Relaxed point defects in CsScHgTe3 (Cmcm)

Each is one defect in a periodic cell, named by the atoms that it adds and removes. Nearby atoms may have rearranged, and its site needn't be the most stable one. Unless it was free, the lattice is the bulk crystal's, which may come from another functional.

Te in place of one Hg atom (Cs8Hg7Sc8Te25, charge +1, atomic moments summing to 0.6 μB), loosely relaxed in r2SCAN+rVV10:
48
Lattice="6.5231 8.3619 0 4.3487 0 11.4763 10.8718 -8.3619 0" pbc="T T T"
Sc 4.305 -0.009 0.064
Te 10.853 1.895 0.23
Te 8.728 -6.307 0.313
Te 6.479 2.021 0.325
Te 2.156 2.025 0.402
Te 8.355 -0.945 2.841
Te 10.857 0.562 2.831
Cs 15.153 -4.202 2.879
Cs 10.951 -3.977 2.871
Te 4.344 -1.099 2.861
Te 17.411 -1.09 2.858
Te 13.419 -0.818 2.891
Hg 2.181 0.762 2.868
Hg 6.238 1.037 2.872
Hg 15.616 1.134 2.858
Cs 12.999 3.984 2.88
Cs 8.721 4.059 2.862
Te 13.068 -6.344 5.336
Te 6.522 2.027 5.409
Te 15.3 2.047 5.417
Te 10.895 1.878 5.507
Sc 17.442 -0.005 5.668
Sc 4.338 0.003 5.759
Sc 13.141 -0.037 5.834
Sc 8.628 -0.036 5.894
Te 6.492 -2.047 6.099
Te 10.877 -2.023 6.089
Te 15.267 -2.032 6.137
Te 8.7 6.34 6.108
Cs 8.682 -4.123 8.585
Cs 13.066 -4.129 8.577
Cs 17.402 -4.147 8.641
Hg 6.49 -0.852 8.593
Hg 10.843 -0.85 8.594
Hg 15.25 -0.829 8.624
Hg 19.573 -0.843 8.601
Te 4.344 1.043 8.594
Te 8.665 1.028 8.625
Te 13.041 1.031 8.608
Te 17.422 1.059 8.593
Cs 10.855 4.222 8.601
Te 10.831 -2.056 11.082
Te 15.235 -2.029 11.113
Te 19.6 -2.039 11.094
Te 13.036 6.335 11.09
Sc 17.476 -0.026 11.32
Sc 12.959 -0.064 11.384
Sc 4.364 0.013 11.441

Te in place of one Sc atom (Cs8Hg8Sc7Te25, charge +1), relaxed in r2SCAN+rVV10:
48
Lattice="6.5231 8.3619 0 4.3487 0 11.4763 10.8718 -8.3619 0" pbc="T T T"
Sc 12.941 -0.029 0.057
Te 8.618 -6.379 0.387
Te 2.237 2.009 0.377
Te 6.53 2.04 0.384
Te 10.859 2.034 0.374
Te 4.379 -1.082 2.833
Te 8.715 -1.06 2.837
Cs 10.858 -4.283 2.88
Te 12.998 -1.09 2.872
Te 17.413 -1.05 2.855
Hg 2.242 0.815 2.907
Hg 6.548 0.803 2.86
Hg 10.874 0.827 2.86
Hg 15.157 0.77 2.906
Cs 8.694 4.122 2.867
Cs 13.052 4.138 2.908
Cs 4.369 4.15 2.925
Te 10.878 2.011 5.35
Te 13.098 -6.363 5.398
Te 6.513 1.975 5.362
Te 15.212 2.02 5.359
Sc 4.356 -0.082 5.597
Sc 8.709 -0.009 5.706
Sc 13.033 0 5.748
Sc 17.384 0.071 5.868
Te 6.531 -2.032 6.092
Te 10.863 -2.023 6.103
Te 15.228 -1.987 6.09
Te 8.641 6.349 6.053
Cs 8.693 -4.148 8.544
Hg 6.593 -0.786 8.549
Hg 19.501 -0.829 8.545
Cs 6.5 4.19 8.526
Cs 13.052 -4.141 8.585
Hg 10.875 -0.841 8.593
Hg 15.194 -0.819 8.593
Te 4.334 1.034 8.596
Te 13.029 1.048 8.612
Te 8.747 1.074 8.581
Te 17.363 1.067 8.628
Cs 10.887 4.271 8.571
Te 10.883 -2.052 11.079
Te 15.211 -2.054 11.071
Te 19.505 -2.03 11.071
Te 13.128 6.359 11.065
Sc 8.8 0.008 11.403
Sc 13.043 -0.008 11.465
Te 10.872 8.352 11.465

Te in place of one Sc atom (Cs8Hg8Sc7Te25, charge -1), relaxed in r2SCAN+rVV10:
48
Lattice="6.5231 8.3619 0 4.3487 0 11.4763 10.8718 -8.3619 0" pbc="T T T"
Sc 12.992 -0.023 0.037
Te 6.537 2.06 0.333
Te 2.211 2.004 0.404
Te 10.865 2.034 0.394
Te 8.648 -6.403 0.489
Te 8.716 -1.069 2.824
Te 4.378 -1.049 2.757
Hg 6.57 0.807 2.796
Cs 8.734 4.174 2.819
Cs 10.835 -4.289 2.905
Te 13.019 -1.092 2.92
Hg 2.056 0.665 2.886
Hg 10.891 0.801 2.871
Cs 4.308 4.103 2.902
Cs 13.065 4.109 2.922
Hg 15.307 0.671 2.969
Te 17.367 -1.227 3.301
Te 6.598 2.047 5.243
Te 12.987 -6.324 5.311
Te 10.891 2.016 5.346
Te 15.2 2.006 5.424
Sc 4.341 0.04 5.607
Sc 8.692 0.01 5.714
Sc 13.053 -0.004 5.757
Sc 17.404 -0.036 5.863
Te 6.545 -1.999 6.046
Te 10.854 -2.012 6.125
Te 15.147 -2.043 6.227
Te 8.759 6.327 6.161
Te 4.376 1.227 8.169
Cs 8.68 -4.105 8.548
Hg 6.439 -0.666 8.502
Cs 17.435 -4.098 8.568
Hg 10.855 -0.797 8.599
Hg 19.686 -0.662 8.586
Te 8.725 1.097 8.552
Te 13.03 1.074 8.647
Cs 10.91 4.295 8.565
Cs 13.009 -4.169 8.651
Hg 15.175 -0.804 8.675
Te 17.366 1.053 8.715
Te 13.096 6.407 10.982
Te 15.208 -2.057 11.138
Te 10.881 -2.031 11.075
Te 19.533 -2.002 11.067
Sc 8.753 0.026 11.435
Te 4.35 0.002 11.475
Sc 13.047 0.002 11.474

Te in place of one Sc atom (Cs8Hg8Sc7Te25, charge -3), loosely relaxed in r2SCAN+rVV10:
48
Lattice="6.5231 8.3619 0 4.3487 0 11.4763 10.8718 -8.3619 0" pbc="T T T"
Sc 4.332 0.076 0.039
Sc 8.599 0.097 0.04
Sc 12.884 0.152 0.145
Te 2.278 2.018 0.3
Te 6.513 2.11 0.319
Te 10.731 2.127 0.39
Te 8.416 -6.221 0.484
Hg 1.971 0.668 2.626
Cs 10.951 -4.261 2.672
Hg 15.451 0.686 2.718
Hg 6.582 0.79 2.737
Te 4.375 -1.01 2.845
Cs 4.333 4.13 2.838
Cs 8.718 4.247 2.768
Te 8.769 -1.013 2.89
Hg 10.941 0.897 2.852
Cs 6.541 -4.125 2.988
Te 13.048 -0.959 3.077
Te 17.414 -1.204 3.272
Te 13.014 -6.321 5.187
Te 6.615 2.1 5.157
Te 15.288 2.045 5.314
Te 10.877 2.127 5.325
Sc 4.378 0.154 5.713
Sc 8.722 0.091 5.784
Sc 13.089 0.133 5.795
Sc 17.429 0.043 5.87
Te 10.886 -1.925 6.12
Te 15.152 -1.968 6.203
Te 6.58 -1.869 6.162
Te 8.809 6.442 6.232
Te 4.431 1.335 8.312
Cs 6.61 4.229 8.258
Cs 8.916 -4.22 8.487
Te 8.8 1.169 8.546
Cs 11.134 4.192 8.467
Cs 13.033 -4.131 8.621
Hg 10.904 -0.758 8.623
Te 13.143 1.078 8.648
Hg 15.378 -0.788 8.686
Hg 6.458 -0.551 8.715
Te 17.647 0.891 8.743
Hg 9.268 7.441 8.818
Te 6.942 -2.151 10.894
Te 10.891 -1.979 11.09
Te 14.923 -1.979 11.128
Te 10.146 6.405 11.212
Te 18.218 -2.44 11.296

Te in place of one Sc atom (Cs8Hg8Sc7Te25, charge -2, atomic moments summing to 0.6 μB), loosely relaxed in r2SCAN+rVV10:
48
Lattice="6.5231 8.3619 0 4.3487 0 11.4763 10.8718 -8.3619 0" pbc="T T T"
Te 13.994 -2.29 0.004
Sc 4.32 0.081 0.013
Sc 8.572 0.092 0.043
Sc 12.795 0.285 0.051
Te 2.247 2.009 0.276
Te 6.493 2.107 0.317
Te 10.659 2.193 0.367
Te 8.403 -6.24 0.485
Cs 10.903 -4.294 2.693
Hg 2.006 0.737 2.666
Te 4.371 -1.001 2.825
Hg 15.381 0.683 2.763
Hg 6.58 0.822 2.763
Hg 10.911 0.917 2.808
Te 8.752 -1.006 2.864
Cs 4.35 4.058 2.903
Cs 8.726 4.252 2.856
Cs 6.531 -4.118 2.961
Te 12.997 -1.006 3.003
Te 17.427 -1.205 3.178
Te 13.022 -6.354 5.215
Te 6.64 2.083 5.216
Te 15.299 2.001 5.315
Te 10.939 2.066 5.32
Sc 4.398 0.102 5.674
Sc 17.433 -0.013 5.798
Sc 8.743 0.067 5.769
Sc 13.132 0.075 5.826
Te 10.928 -1.952 6.089
Te 6.606 -1.903 6.128
Te 15.193 -2.019 6.183
Te 8.81 6.43 6.283
Te 4.479 1.318 8.275
Cs 8.915 -4.213 8.443
Cs 6.623 4.254 8.429
Te 8.804 1.164 8.524
Cs 11.098 4.209 8.462
Hg 10.894 -0.779 8.592
Te 13.123 1.082 8.619
Cs 13.051 -4.163 8.665
Hg 15.321 -0.808 8.66
Hg 6.49 -0.592 8.679
Te 17.605 0.899 8.698
Hg 20.073 -0.785 8.878
Te 6.941 -2.165 10.888
Te 10.883 -1.979 11.069
Te 14.962 -1.943 11.141
Te 10.227 6.477 11.25

Cs in place of one Te atom (Cs9Hg8Sc8Te23, charge +1), loosely relaxed in r2SCAN+rVV10:
48
Lattice="6.5231 8.3619 0 4.3487 0 11.4763 10.8718 -8.3619 0" pbc="T T T"
Sc 8.629 0.007 0.029
Sc 12.996 -0.021 0.024
Te 2.23 1.914 0.333
Te 8.618 -6.457 0.396
Te 10.847 1.989 0.428
Te 6.527 2.009 0.496
Cs 10.855 -4.342 2.162
Cs 6.476 -4.159 2.741
Cs 4.352 4.142 2.844
Te 4.35 -1.049 2.928
Te 17.4 -1.048 2.928
Hg 15.181 0.739 2.906
Hg 2.176 0.838 2.865
Hg 10.883 0.83 2.903
Cs 8.709 4.129 2.928
Te 12.995 -1.08 3.05
Hg 6.585 0.741 2.954
Te 8.768 -1.095 3.075
Te 15.283 2.094 5.346
Te 13.094 -6.384 5.391
Te 10.887 2.027 5.403
Te 6.436 2.089 5.398
Cs 10.989 -3.272 5.507
Sc 4.36 -0.05 5.755
Sc 17.417 -0.014 5.762
Sc 8.542 0.249 5.919
Sc 13.18 0.262 5.939
Te 6.645 -1.993 6.203
Te 15.081 -1.97 6.18
Te 8.676 6.345 6.163
Hg 10.862 -0.92 7.873
Cs 17.377 -4.116 8.621
Hg 15.17 -0.639 8.595
Te 4.343 1.008 8.64
Te 17.415 1.102 8.634
Cs 10.861 4.261 8.642
Hg 6.578 -0.783 8.696
Hg 19.539 -0.819 8.66
Te 8.715 1.113 8.7
Te 12.978 1.143 8.714
Cs 13.14 -4.151 8.815
Cs 15.166 4.229 8.811
Te 10.912 -1.922 10.877
Te 15.21 -1.933 11.039
Te 19.531 -2.046 11.134
Te 13.043 6.326 11.165
Sc 8.786 -0.058 11.455
Sc 10.87 8.296 11.462

Cs in place of one Te atom (Cs9Hg8Sc8Te23, charge +3), loosely relaxed in r2SCAN+rVV10:
48
Lattice="6.5231 8.3619 0 4.3487 0 11.4763 10.8718 -8.3619 0" pbc="T T T"
Sc 6.51 8.336 0.008
Sc 8.736 -0.12 0.209
Sc 4.312 -0.195 0.267
Te 2.27 1.898 0.293
Te 8.663 -6.369 0.386
Te 6.515 1.894 0.351
Te 10.803 1.961 0.357
Cs 10.986 -4.283 2.404
Cs 4.341 4.214 2.69
Hg 6.475 0.688 2.84
Hg 10.894 0.822 2.813
Cs 12.964 4.094 2.845
Te 17.447 -1.019 2.888
Hg 15.3 0.823 2.866
Hg 2.208 0.889 2.855
Cs 8.675 4.071 2.879
Te 4.29 -1.125 2.976
Te 8.712 -1.143 2.986
Te 13.098 -1.002 2.976
Te 6.268 2.168 5.22
Te 13.066 -6.269 5.345
Te 15.499 2.319 5.259
Te 10.846 1.695 5.408
Sc 8.255 0.302 5.622
Sc 13.49 0.418 5.599
Sc 17.485 0.041 5.697
Sc 4.25 -0.002 5.848
Cs 10.997 -2.619 5.904
Te 6.556 -2.009 6.131
Te 15.149 -1.912 6.102
Te 8.655 6.356 6.133
Te 8.51 1.08 8.388
Te 13.116 1.089 8.417
Cs 17.396 -4.079 8.591
Hg 15.295 -0.762 8.612
Hg 19.555 -0.757 8.605
Te 4.381 1.034 8.615
Te 17.413 1.149 8.59
Cs 10.808 4.188 8.572
Hg 6.472 -0.929 8.678
Cs 13.243 -4.184 8.805
Cs 15.107 4.212 8.814
Hg 10.796 -0.108 9.221
Te 10.905 -2.124 11.063
Te 15.275 -1.969 11.082
Te 19.552 -1.984 11.07
Te 12.995 6.283 11.16
Sc 17.407 0.044 11.356

Cs in place of one Te atom (Cs9Hg8Sc8Te23, charge -1), relaxed in r2SCAN+rVV10:
48
Lattice="6.5231 8.3619 0 4.3487 0 11.4763 10.8718 -8.3619 0" pbc="T T T"
Sc 4.381 0.066 0.047
Sc 17.336 0.057 0.047
Te 15.017 1.807 0.342
Te 2.219 2.09 0.398
Te 10.845 1.8 0.498
Te 6.632 1.998 0.521
Te 12.988 -1.682 2.295
Cs 10.562 -4.525 2.361
Hg 11.011 0.259 2.81
Cs 4.603 4.129 2.819
Cs 12.901 4.165 2.781
Te 17.285 -0.73 2.921
Hg 6.823 0.667 2.942
Hg 2.181 0.926 2.901
Cs 8.8 4.178 2.931
Te 4.4 -0.917 2.957
Hg 14.45 0.942 3.134
Te 8.746 -1.326 3.437
Te 11.006 1.731 5.252
Te 13.299 -6.151 5.387
Cs 11.696 -2.743 5.405
Te 6.61 2.095 5.383
Sc 17.562 0.348 5.688
Te 15.819 2.827 5.741
Te 15.186 -1.553 5.84
Sc 4.418 0.075 5.816
Sc 13.765 0.99 5.859
Sc 8.574 0.127 6.062
Te 8.703 6.512 6.053
Te 6.523 -1.962 6.327
Hg 10.355 -1.174 8.127
Cs 17.337 -3.939 8.471
Hg 14.781 -0.97 8.473
Cs 10.855 4.246 8.497
Hg 19.635 -0.735 8.596
Te 17.256 0.835 8.589
Te 12.794 1.063 8.608
Te 4.349 1.185 8.656
Cs 12.749 -4.361 8.845
Hg 6.53 -0.679 8.78
Te 8.627 1.276 8.8
Cs 15.047 4.116 9.096
Te 15.057 -2.112 10.928
Te 19.728 -2.127 10.975
Te 10.833 -1.922 11.066
Sc 13.003 0.009 11.228
Te 13.029 6.433 11.234
Sc 17.383 -0.242 11.346

Cs in place of one Te atom (Cs9Hg8Sc8Te23, charge -3), relaxed in r2SCAN+rVV10:
48
Lattice="6.5231 8.3619 0 4.3487 0 11.4763 10.8718 -8.3619 0" pbc="T T T"
Te 15.016 1.778 0.34
Te 2.151 2.076 0.323
Te 6.572 1.937 0.512
Te 10.834 1.764 0.565
Te 12.989 -1.72 2.325
Cs 10.524 -4.558 2.377
Te 4.363 -0.901 2.831
Hg 2.149 0.874 2.824
Cs 4.588 4.076 2.802
Cs 12.864 4.19 2.799
Te 17.196 -0.704 2.936
Hg 10.978 0.205 2.888
Hg 6.832 0.64 2.948
Cs 8.8 4.118 3.03
Hg 14.378 0.964 3.152
Te 8.739 -1.336 3.585
Te 13.228 -6.175 5.339
Te 10.937 1.691 5.308
Cs 11.623 -2.771 5.441
Te 6.536 2.057 5.398
Sc 4.38 -0.022 5.707
Sc 17.504 0.327 5.666
Te 15.755 2.818 5.775
Te 15.086 -1.561 5.867
Sc 13.67 0.999 5.885
Te 6.279 -2.085 6.039
Te 8.576 6.48 6.043
Sc 8.38 0.036 6.355
Hg 10.348 -1.167 8.179
Cs 17.321 -3.963 8.45
Hg 14.789 -0.872 8.5
Hg 19.751 -0.737 8.568
Te 17.313 0.816 8.603
Te 4.596 0.941 8.627
Cs 11.084 4.475 8.648
Te 12.818 1.14 8.651
Cs 12.951 -4.487 8.792
Hg 7.177 -1.027 8.76
Te 8.93 1.672 8.771
Cs 15.144 4.036 9.192
Te 15.042 -2.112 10.928
Te 19.633 -2.157 10.961
Te 10.862 -1.95 11.065
Sc 12.978 0.019 11.237
Sc 8.612 0.057 11.205
Sc 17.374 -0.26 11.371
Sc 21.704 -0.026 11.45
Te 12.92 6.326 11.422

Cs in place of one Te atom (Cs9Hg8Sc8Te23, charge -2, atomic moments summing to 0.6 μB), relaxed in r2SCAN+rVV10:
48
Lattice="6.5231 8.3619 0 4.3487 0 11.4763 10.8718 -8.3619 0" pbc="T T T"
Te 15.012 1.782 0.341
Te 2.185 2.089 0.38
Te 10.848 1.777 0.531
Te 6.636 1.983 0.538
Te 12.972 -1.716 2.315
Cs 10.529 -4.558 2.381
Cs 4.6 4.096 2.828
Cs 12.871 4.149 2.813
Te 4.388 -0.915 2.903
Te 17.254 -0.755 2.913
Hg 10.983 0.23 2.854
Hg 2.162 0.889 2.871
Hg 6.845 0.654 2.964
Cs 8.812 4.155 2.973
Hg 14.424 0.921 3.143
Te 8.741 -1.351 3.491
Te 10.955 1.68 5.295
Te 13.252 -6.179 5.372
Cs 11.645 -2.744 5.441
Te 6.576 2.062 5.405
Sc 17.524 0.317 5.678
Te 15.131 -1.58 5.847
Sc 4.389 0.012 5.773
Te 15.768 2.8 5.766
Sc 13.704 0.966 5.867
Te 6.345 -2.076 6.128
Te 8.629 6.479 6.052
Sc 8.45 0.027 6.215
Hg 10.31 -1.197 8.181
Cs 17.33 -3.952 8.463
Hg 14.758 -0.974 8.483
Hg 19.712 -0.73 8.583
Te 17.273 0.792 8.597
Te 4.493 1.054 8.64
Te 12.804 1.069 8.635
Cs 10.971 4.338 8.562
Hg 6.914 -0.821 8.685
Cs 12.823 -4.425 8.798
Te 8.806 1.463 8.846
Cs 15.072 4.073 9.123
Te 15.045 -2.132 10.937
Te 19.693 -2.148 10.968
Te 10.844 -1.944 11.084
Te 13.021 6.422 11.24
Sc 13 -0.004 11.253
Sc 17.376 -0.27 11.362
Sc 8.712 0.089 11.448
Sc 21.691 0.024 11.473

Cs in place of one Hg atom (Cs9Hg7Sc8Te24, charge -1), loosely relaxed in r2SCAN+rVV10:
48
Lattice="6.5231 8.3619 0 4.3487 0 11.4763 10.8718 -8.3619 0" pbc="T T T"
Sc 10.903 -8.313 0.037
Sc 13.033 0.065 0.005
Te 10.931 1.98 0.017
Sc 4.444 -0.026 0.185
Te 8.772 -6.284 0.326
Te 2.259 2.033 0.408
Te 6.687 1.85 0.589
Te 8.481 -1.753 2.343
Cs 15.185 -4.15 2.829
Te 12.937 -0.858 2.835
Hg 15.141 0.861 2.807
Cs 8.495 4.365 2.794
Cs 11.001 -4.285 2.866
Te 4.265 -1.163 2.924
Te 17.365 -0.962 2.857
Hg 2.202 0.83 2.883
Cs 12.782 3.834 2.856
Hg 6.668 0.283 2.983
Cs 9.987 1.131 3.053
Te 6.611 2.022 5.213
Te 15.335 2.056 5.302
Te 13.155 -6.347 5.365
Sc 13.027 0.161 5.73
Te 10.703 -1.744 5.802
Sc 4.413 -0.002 5.816
Sc 17.436 0.003 5.767
Te 11.051 2.341 5.907
Te 15.205 -1.968 6.044
Te 6.679 -1.854 6.127
Te 8.783 6.339 6.119
Sc 8.799 0.396 6.251
Cs 15.106 4.118 8.436
Cs 6.59 4.232 8.448
Cs 13.045 -4.067 8.518
Hg 10.644 -1.059 8.46
Te 17.473 1.052 8.511
Hg 15.331 -0.854 8.585
Hg 6.546 -0.756 8.637
Hg 19.621 -0.815 8.598
Te 13.019 0.795 8.581
Te 4.375 1.11 8.604
Te 8.732 1.166 8.913
Cs 11.007 4.232 8.993
Te 10.852 -2.109 10.948
Te 15.437 -2.153 11.01
Te 19.628 -1.958 11.104
Te 13.124 6.405 11.112
Sc 13.165 -0.228 11.313

Hg in place of one Te atom (Cs8Hg9Sc8Te23, charge +2), relaxed in r2SCAN+rVV10:
48
Lattice="6.5231 8.3619 0 4.3487 0 11.4763 10.8718 -8.3619 0" pbc="T T T"
Sc 13.036 -0.018 0.025
Sc 17.366 -0.035 0.127
Te 8.699 -6.364 0.415
Te 2.216 1.979 0.388
Te 6.483 1.984 0.352
Te 10.847 1.996 0.379
Te 8.649 -1.119 2.829
Hg 10.877 0.755 2.847
Hg 6.754 0.933 2.839
Cs 10.846 -4.204 2.885
Te 13.056 -1.09 2.867
Te 17.428 -1.117 2.899
Hg 4.347 -0.862 2.88
Hg 15.224 0.775 2.888
Hg 1.935 0.938 2.886
Cs 4.334 4.107 2.859
Cs 13.024 4.081 2.873
Cs 8.773 4.162 2.864
Te 6.499 1.982 5.335
Te 10.87 1.988 5.321
Te 13.097 -6.391 5.384
Te 15.248 1.995 5.359
Sc 8.726 -0.044 5.611
Sc 13.055 -0.016 5.716
Sc 17.367 -0.007 5.853
Te 6.464 -1.987 6.071
Te 10.858 -2.03 6.119
Te 15.215 -2.032 6.116
Sc 4.36 0.072 6.117
Te 8.767 6.378 6.07
Te 8.686 1.084 8.468
Cs 8.692 -4.177 8.587
Cs 13.038 -4.132 8.63
Cs 17.406 -4.104 8.597
Hg 10.847 -0.859 8.607
Hg 6.522 -0.849 8.603
Hg 15.21 -0.827 8.6
Hg 19.583 -0.844 8.603
Te 13.02 1.03 8.578
Te 17.409 1.03 8.635
Cs 10.894 4.22 8.627
Te 4.361 1.087 8.745
Te 10.803 -1.985 11.144
Te 15.218 -2.034 11.085
Te 19.581 -2.028 11.089
Sc 8.695 0.067 11.094
Te 13.104 6.379 11.136
Sc 13.072 -0.01 11.358

Hg in place of one Te atom (Cs8Hg9Sc8Te23, charge -2), relaxed in r2SCAN+rVV10:
48
Lattice="6.5231 8.3619 0 4.3487 0 11.4763 10.8718 -8.3619 0" pbc="T T T"
Sc 8.652 0.041 0.117
Sc 4.321 0.143 0.317
Te 8.675 -6.345 0.38
Te 10.891 2.024 0.4
Te 2.068 2.148 0.396
Te 6.566 2.083 0.38
Hg 4.315 -1.874 2.838
Te 17.515 -1.002 2.825
Hg 2.731 0.649 2.847
Cs 4.384 4.185 2.849
Cs 10.84 -4.182 2.879
Te 13.071 -1.056 2.868
Te 8.621 -0.974 2.908
Hg 5.957 0.6 2.884
Hg 15.318 0.747 2.86
Hg 10.854 0.756 2.879
Cs 8.549 3.927 2.862
Cs 13.209 3.984 2.896
Te 12.973 -6.241 5.317
Sc 4.343 0.151 5.412
Te 10.913 2.023 5.358
Te 15.239 1.997 5.356
Te 6.589 2.099 5.38
Sc 17.465 0.036 5.617
Sc 13.054 -0.006 5.78
Sc 8.646 0.085 5.79
Te 8.757 6.394 6.004
Te 15.25 -2 6.106
Te 6.461 -1.944 6.065
Te 10.844 -1.981 6.16
Hg 19.584 -0.819 8.528
Te 4.327 1.057 8.534
Cs 8.672 -4.106 8.614
Cs 13.043 -4.127 8.612
Cs 17.417 -4.147 8.603
Hg 6.502 -0.782 8.6
Hg 15.226 -0.812 8.604
Te 13.043 1.042 8.618
Te 17.394 1.053 8.597
Cs 10.885 4.241 8.596
Hg 10.84 -0.814 8.685
Te 8.696 1.051 8.683
Te 15.188 -2 11.102
Te 19.591 -1.984 11.051
Te 13.089 6.416 11.133
Te 10.807 -1.964 11.207
Sc 17.391 -0.005 11.432
Sc 4.403 0.091 11.432

Hg in place of one Te atom (Cs8Hg9Sc8Te23, charge -4), relaxed in r2SCAN+rVV10:
48
Lattice="6.5231 8.3619 0 4.3487 0 11.4763 10.8718 -8.3619 0" pbc="T T T"
Te 8.528 -6.303 0.32
Te 5.832 -1.982 0.325
Te 10.648 1.925 0.342
Te 6.446 2.103 0.367
Te 1.901 2.198 0.41
Hg 2.787 0.506 2.695
Te 17.488 -1.042 2.834
Te 13.127 -0.943 2.836
Hg 15.461 0.875 2.807
Cs 10.859 -4.03 2.941
Te 8.588 -0.958 2.88
Hg 5.981 0.75 2.914
Hg 10.822 0.753 2.862
Cs 8.622 4.031 2.85
Cs 4.346 4.169 2.882
Cs 13.198 3.876 2.974
Hg 4.578 -1.793 3.066
Te 13.027 -6.321 5.209
Sc 4.435 0.043 5.287
Te 15.331 2.031 5.334
Te 10.925 2.075 5.319
Te 6.704 2.146 5.496
Sc 17.507 0.017 5.602
Sc 8.719 0.067 5.752
Sc 13.071 0.1 5.816
Te 8.783 6.39 6.033
Te 6.543 -1.967 6.128
Te 15.281 -1.957 6.114
Te 10.937 -1.891 6.162
Cs 13.173 -4.254 8.407
Te 13.191 1.366 8.449
Hg 19.53 -0.826 8.536
Hg 6.654 -0.748 8.607
Hg 15.151 -0.704 8.594
Te 8.944 0.927 8.643
Te 4.352 0.998 8.557
Te 17.391 1.084 8.607
Cs 10.866 4.302 8.584
Cs 6.586 4.144 8.656
Cs 8.854 -3.906 8.76
Hg 11.496 -1.144 8.997
Te 15.034 -2.032 11.03
Te 19.439 -1.969 11.079
Te 12.847 6.449 11.118
Sc 15.127 -8.236 11.36
Sc 12.693 -0.14 11.435
Sc 8.471 0.269 11.413
Sc 17.238 0.009 11.451

Hg in place of one Te atom (Cs8Hg9Sc8Te23, charge +1, atomic moments summing to 0.6 μB), relaxed in r2SCAN+rVV10:
48
Lattice="6.5231 8.3619 0 4.3487 0 11.4763 10.8718 -8.3619 0" pbc="T T T"
Sc 13.052 -0.014 0.018
Sc 6.52 8.334 0.045
Te 6.528 2.018 0.314
Te 8.705 -6.361 0.414
Te 2.213 1.972 0.409
Te 10.868 2.003 0.383
Te 8.662 -1.106 2.841
Hg 10.878 0.754 2.849
Hg 6.791 0.97 2.798
Cs 10.838 -4.205 2.881
Te 13.057 -1.093 2.868
Te 17.415 -1.105 2.885
Hg 4.354 -0.688 2.885
Hg 15.219 0.776 2.885
Hg 1.903 0.966 2.922
Cs 4.341 4.085 2.862
Cs 13.011 4.116 2.87
Cs 8.795 4.202 2.866
Te 6.493 1.974 5.312
Te 10.872 1.988 5.322
Te 13.054 -6.361 5.419
Te 15.229 2 5.358
Sc 8.7 -0.023 5.693
Sc 13.047 -0.015 5.724
Sc 17.372 0.001 5.829
Sc 4.329 -0.023 5.975
Te 6.491 -2.026 6.086
Te 10.853 -2.024 6.113
Te 15.21 -2.029 6.114
Te 8.695 6.341 6.095
Te 8.684 1.061 8.506
Cs 8.687 -4.17 8.595
Cs 13.047 -4.136 8.636
Cs 17.397 -4.139 8.605
Hg 10.844 -0.862 8.612
Hg 6.521 -0.85 8.601
Hg 15.213 -0.836 8.602
Hg 19.578 -0.849 8.602
Te 13.026 1.023 8.579
Te 17.402 1.029 8.635
Cs 10.889 4.224 8.599
Te 4.358 1.064 8.703
Te 10.867 -2.022 11.123
Te 15.229 -2.027 11.091
Te 19.585 -2.034 11.093
Te 13.081 6.335 11.113
Sc 8.721 -0.017 11.244
Sc 13.068 0.001 11.389

Hg in place of one Te atom (Cs8Hg9Sc8Te23, charge -1, atomic moments summing to 0.6 μB), relaxed in r2SCAN+rVV10:
48
Lattice="6.5231 8.3619 0 4.3487 0 11.4763 10.8718 -8.3619 0" pbc="T T T"
Sc 8.64 0.028 0.043
Sc 10.922 -8.282 0.058
Te 8.68 -6.364 0.409
Te 10.873 1.984 0.397
Te 6.538 2.063 0.396
Te 2.082 2.164 0.398
Hg 4.292 -1.974 2.744
Hg 2.871 0.702 2.837
Cs 4.423 4.235 2.85
Cs 10.824 -4.16 2.884
Te 13.084 -1.054 2.869
Te 8.466 -0.977 2.878
Te 17.667 -0.981 2.855
Hg 5.818 0.614 2.909
Hg 10.78 0.671 2.864
Hg 15.403 0.713 2.88
Cs 8.533 3.846 2.865
Cs 13.184 3.903 2.897
Te 13.008 -6.25 5.304
Te 10.906 1.986 5.331
Te 15.247 1.976 5.365
Te 6.574 2.098 5.374
Sc 17.472 0.039 5.685
Sc 8.656 0.054 5.703
Sc 13.057 -0.026 5.757
Sc 4.36 0.268 5.85
Te 8.818 6.434 6.012
Te 10.824 -1.997 6.139
Te 15.267 -2.004 6.107
Te 6.431 -1.918 6.067
Hg 19.62 -0.809 8.545
Cs 8.66 -4.138 8.614
Cs 13.029 -4.105 8.609
Cs 17.435 -4.094 8.602
Hg 6.494 -0.802 8.599
Hg 15.231 -0.805 8.607
Te 13.028 1.026 8.598
Te 17.415 1.049 8.618
Te 4.346 1.136 8.644
Te 8.68 1.098 8.588
Cs 10.895 4.226 8.613
Hg 10.813 -0.825 8.652
Te 15.183 -2.011 11.103
Te 19.619 -1.975 11.063
Te 13.103 6.443 11.129
Te 10.749 -1.94 11.181
Sc 17.388 -0.018 11.449
Sc 8.647 0.25 11.423
